Relaxed structures: P4/nmm WO3(001) on I4/mmm BaO2(001)

1 cell of WO3(001) on 2 of BaO2(001), with [010] along [110]; the film is strained by +1.1% and +1.1% in the plane and −0.1% along its normal. The learned potential PET-MAD placed the film on the substrate, for up to three pairs of terminations. DFT then relaxed up to 6 Å on each side of the interface, with the rest of the substrate held and the rest of the film rigid, and the same atoms of each slab alone.

The interface (12 Ba, 60 O and 12 W atoms), relaxed in r2SCAN+rVV10:
84
Lattice="3.7904 3.7904 0 -3.7904 3.7904 0 0 0 57.6" pbc="T T F"
O -0.004 3.781 6.624
O -0.004 7.572 6.624
Ba -1.901 5.672 7.383
Ba 1.89 5.672 7.383
O -0.006 3.783 8.118
O -0.006 7.573 8.118
O 1.892 1.897 10.021
O 1.892 5.687 10.021
Ba -0.003 3.784 10.763
Ba -0.003 7.574 10.763
O -1.895 1.895 11.5
O 1.895 1.895 11.5
O 0 0 13.416
O 0 3.79 13.416
Ba -1.895 1.895 14.162
Ba 1.895 1.895 14.162
O 0 0 14.906
O 0 3.79 14.906
O -1.895 1.895 16.823
O 1.895 1.895 16.823
Ba 0 0 17.568
Ba 0 3.79 17.568
O -1.895 1.895 18.313
O 1.895 1.895 18.313
O 0 0 20.229
O 0 3.79 20.229
Ba -1.896 5.684 20.988
Ba 1.893 5.683 20.988
O 0 0 21.706
O -0.003 3.788 21.705
O 1.894 1.894 23.62
O 1.884 5.675 23.618
Ba -0.008 3.78 24.43
Ba -0.003 7.576 24.365
O -1.896 5.684 25.096
O 1.886 5.676 25.094
O -0.106 3.675 27.16
W -0.115 3.667 28.865
O -0.114 1.739 29.094
O -2.043 3.669 29.094
O 1.819 3.667 29.099
O -0.114 5.6 29.099
W -0.115 7.457 29.496
O -0.11 3.672 31.12
O -0.114 7.458 31.216
W -0.115 3.666 32.873
O -0.109 1.771 33.135
O -2.01 3.66 33.135
O 1.78 3.67 33.136
O -0.12 5.561 33.136
W -0.115 7.456 33.382
O -0.116 3.667 35.058
O -0.115 7.458 35.129
W -0.115 3.666 36.804
O -0.109 1.771 37.052
O -2.01 3.66 37.052
O 1.78 3.67 37.053
O -0.12 5.561 37.053
W -0.115 7.456 37.299
O -0.116 3.667 38.975
O -0.115 7.458 39.046
W -0.115 3.666 40.721
O -0.109 1.771 40.969
O -2.01 3.66 40.969
O 1.78 3.67 40.97
O -0.12 5.561 40.97
W -0.115 7.456 41.216
O -0.116 3.667 42.892
O -0.115 7.458 42.963
W -0.115 3.666 44.639
O -0.109 1.771 44.886
O -2.01 3.66 44.886
O 1.78 3.67 44.887
O -0.12 5.561 44.887
W -0.115 7.456 45.133
O -0.113 3.665 46.866
O -0.117 7.46 46.885
W -0.103 3.671 48.582
O -0.118 1.802 48.975
O -1.977 3.658 48.975
O 1.741 3.665 48.971
O -0.124 5.523 48.966
W -0.101 7.463 49.228
O -0.115 7.456 50.91

The strained slab of P4/nmm WO3(001) alone (36 O and 12 W atoms), relaxed in r2SCAN+rVV10:
48
Lattice="3.7904 3.7904 0 -3.7904 3.7904 0 0 0 38.4" pbc="T T F"
O -0.158 3.672 7.345
W -0.089 3.604 9.026
O -0.167 1.733 9.261
O -2.084 3.685 9.314
O 1.781 3.682 9.26
O -0.17 5.599 9.312
W -0.1 7.405 9.679
O -0.132 3.648 11.32
O 3.651 3.653 11.403
W -0.133 3.647 13.064
O -0.127 1.752 13.328
O -2.027 3.641 13.328
O 1.762 3.651 13.329
O -0.138 5.542 13.329
W -0.133 7.437 13.575
O -0.134 3.648 15.25
O -0.133 7.439 15.322
W -0.132 3.647 16.997
O -0.127 1.752 17.245
O -2.027 3.641 17.245
O 1.762 3.651 17.245
O -0.138 5.542 17.246
W -0.133 7.437 17.492
O -0.134 3.648 19.167
O -0.133 7.439 19.239
W -0.132 3.647 20.914
O -0.127 1.752 21.162
O -2.027 3.641 21.162
O 1.762 3.651 21.163
O -0.138 5.542 21.163
W -0.133 7.437 21.409
O -0.134 3.648 23.084
O -0.133 7.439 23.156
W -0.132 3.647 24.831
O -0.127 1.752 25.079
O -2.027 3.641 25.079
O 1.762 3.651 25.079
O -0.138 5.542 25.08
W -0.133 7.437 25.326
O -0.13 3.646 27.058
O -0.135 7.441 27.078
W -0.121 3.652 28.774
O -0.136 1.783 29.167
O -1.994 3.639 29.167
O 1.724 3.646 29.163
O -0.142 5.504 29.158
W -0.118 7.444 29.421
O -0.133 7.437 31.103
